Relaxed structures: R-3m KLaO2(10-14) on R-3m RbNdO2(10-14)

1 cell of KLaO2(10-14) on 1 of RbNdO2(10-14), with [1-210] along [1-210]; the film is strained by +3.3% and −1.9% in the plane and −0.5% along its normal. The learned potential PET-MAD placed the film on the substrate, for up to three pairs of terminations. DFT then relaxed up to 6 Å on each side of the interface, with the rest of the substrate held and the rest of the film rigid, and the same atoms of each slab alone.

The interface (7 K, 7 La, 7 Nd, 28 O and 7 Rb atoms), relaxed in r2SCAN+rVV10:
56
Lattice="3.6339 0 0 0 7.7528 0 0 0 48" pbc="T T F"
Rb 0.005 5.156 6.579
O 1.815 7.481 6.805
Nd 3.631 1.206 6.928
O 1.816 2.878 7.121
O 0.001 1.465 9.277
Nd 1.814 3.103 9.506
Rb 1.82 6.901 9.56
O 3.634 4.665 9.787
O 1.817 3.244 12.028
Rb 0 0.94 12.264
Nd 0 4.816 12.264
O 1.817 6.388 12.5
O 0 4.948 14.674
Rb 1.817 2.643 14.91
Nd 1.817 6.519 14.91
O 0 0.338 15.146
O 1.817 6.651 17.32
Nd 0 0.47 17.556
Rb 0 4.346 17.556
O 1.817 2.042 17.792
O 0.001 0.639 19.975
Nd 1.818 2.209 20.211
Rb 1.82 6.093 20.227
O 0.001 3.784 20.448
O 1.819 2.365 22.643
Rb 0 0.105 22.872
Nd 0.002 3.936 22.865
O 1.819 5.511 23.076
O 0.003 4.115 25.295
K 1.822 1.932 25.519
La 1.819 5.75 25.51
O 0.003 7.389 25.709
O 1.82 6.021 27.959
La 0.003 7.661 28.135
K 0.004 3.793 28.154
O 1.82 1.549 28.311
O 0.004 0.169 30.58
La 1.82 1.8 30.76
K 1.82 5.681 30.764
O 0.001 3.435 30.94
O 1.821 2.058 33.203
La 0.003 3.689 33.383
K 0.003 7.57 33.387
O 1.817 5.323 33.563
O 0.004 3.946 35.826
K 1.82 1.705 36.01
La 1.82 5.577 36.006
O 0.001 7.212 36.186
O 1.819 5.812 38.437
K 0.002 3.587 38.597
La 0 7.43 38.652
O 1.818 1.332 38.835
O 0.003 7.701 41.006
La 1.819 1.64 41.179
O 0 3.128 41.233
K 1.822 5.401 41.317

The strained slab of R-3m KLaO2(10-14) alone (7 K, 7 La and 14 O atoms), relaxed in r2SCAN+rVV10:
28
Lattice="3.6339 0 0 0 7.7528 0 0 0 30.24" pbc="T T F"
K 1.819 2.033 7.21
O 0.004 4.297 7.27
La 1.82 5.798 7.334
O 0.004 7.469 7.478
O 1.821 6.093 9.662
La 0.004 0.008 9.854
K 0.008 3.858 9.921
O 1.822 1.617 10.05
O 0.007 0.226 12.323
La 1.823 1.857 12.503
K 1.823 5.738 12.507
O 0.003 3.491 12.683
O 1.824 2.114 14.946
La 0.006 3.745 15.126
K 0.006 7.626 15.13
O 1.82 5.38 15.306
O 0.007 4.003 17.57
La 1.823 5.634 17.749
K 1.823 1.762 17.753
O 0.003 7.268 17.929
O 1.822 5.868 20.181
K 0.005 3.644 20.34
La 0.003 7.486 20.395
O 1.821 1.388 20.578
O 0.005 0.005 22.749
La 1.821 1.697 22.922
O 0.003 3.184 22.976
K 1.825 5.458 23.06
